Relaxed point defects in La2AuSi3 (Fmmm)

Each is one defect in a periodic cell, named by the atoms that it adds and removes. Nearby atoms may have rearranged, and its site needn't be the most stable one. Unless it was free, the lattice is the bulk crystal's, which may come from another functional.

One Au vacancy (Au9La20Si30), relaxed in r2SCAN:
59
Lattice="-8.329 4.4949 7.2072 -8.329 4.4949 -7.2072 20.8224 -22.4743 0" pbc="T T T"
Si 8.343 -13.509 -4.831
Si 4.173 -8.997 -4.844
Si -0.008 -4.488 -4.844
Si -4.178 0.024 -4.831
Si -8.329 4.495 -4.77
La 10.435 -15.787 -3.583
La 6.25 -11.244 -3.613
La 2.082 -6.742 -3.596
La -2.086 -2.24 -3.613
La -6.27 2.303 -3.583
Au 8.336 -13.486 -2.388
Au 4.174 -8.983 -2.397
Au -0.01 -4.501 -2.397
Au -4.172 0.001 -2.388
Si 14.554 -17.983 -1.219
Si 6.217 -13.492 -1.182
Si 10.448 -13.479 -1.178
Si 2.065 -8.988 -1.178
Si 6.277 -8.999 -1.179
Si -2.112 -4.485 -1.179
Si 2.099 -4.497 -1.178
Si -6.283 -0.005 -1.178
Si -2.053 0.007 -1.182
Si -10.39 4.498 -1.219
La 16.66 -20.164 0.005
La 12.499 -15.714 -0.011
La 4.168 -11.308 0.007
La 8.327 -11.176 0.005
La -0.005 -6.817 0.004
La 4.17 -6.668 0.004
La -4.163 -2.309 0.005
La -0.003 -2.176 0.007
La -8.335 2.229 -0.011
La -12.496 6.679 0.005
Si 14.62 -17.98 1.163
Si 6.199 -13.487 1.191
Si 10.449 -13.491 1.18
Si 2.062 -8.998 1.188
Si 6.275 -8.984 1.18
Si -2.11 -4.5 1.18
Si 2.103 -4.487 1.188
Si -6.285 0.007 1.18
Si -2.034 0.002 1.191
Si -10.456 4.496 1.163
Au 8.339 -13.477 2.393
Au 4.171 -8.995 2.402
Au -0.006 -4.49 2.402
Au -4.175 -0.008 2.393
Au -8.329 4.495 2.396
La 10.41 -15.73 3.598
La 6.223 -11.291 3.63
La 2.082 -6.742 3.608
La -2.058 -2.193 3.63
La -6.245 2.245 3.598
Si 4.168 -9.03 4.844
Si -0.003 -4.455 4.844
Si -8.329 4.495 4.837
Si 8.327 -13.486 4.858
Si -4.162 0.002 4.858
